Relaxed crystal structures

Ti3TaC4 (Pm-3m), relaxed in r2SCAN:
{"group": "Pm-3m", "cell": {"a": 4.366}, "sites": [["Ta", "1a", 0, 0, 0], ["Ti", "3c", 0, 0.5, 0.5], ["C", "1b", 0.5, 0.5, 0.5], ["C", "3d", 0.5, 0, 0]]}

Ti2WAl (Fm-3m), relaxed in r2SCAN:
{"group": "Fm-3m", "cell": {"a": 6.337}, "sites": [["Ti", "8c", 0.25, 0.25, 0.25], ["Al", "4a", 0, 0, 0], ["W", "4b", 0.5, 0.5, 0.5]]}

Ti2C (Fd-3m), relaxed in r2SCAN:
{"group": "Fd-3m", "origin": 2, "cell": {"a": 8.621}, "sites": [["Ti", "32e", 0.2437, 0.2437, 0.2437], ["C", "16c", 0, 0, 0]]}

Ti2CO (I41/amd), relaxed in r2SCAN:
{"group": "I4_1/amd", "origin": 2, "cell": {"a": 4.274, "c": 8.729}, "sites": [["Ti", "8e", 0, 0.25, 0.1105], ["C", "4a", 0, 0.75, 0.125], ["O", "4b", 0, 0.25, 0.375]]}

Ti2CO (Fd-3m), relaxed in r2SCAN:
{"group": "Fd-3m", "origin": 2, "cell": {"a": 8.615}, "sites": [["Ti", "32e", 0.2424, 0.2424, 0.2424], ["C", "16c", 0, 0, 0], ["O", "16d", 0.5, 0.5, 0.5]]}
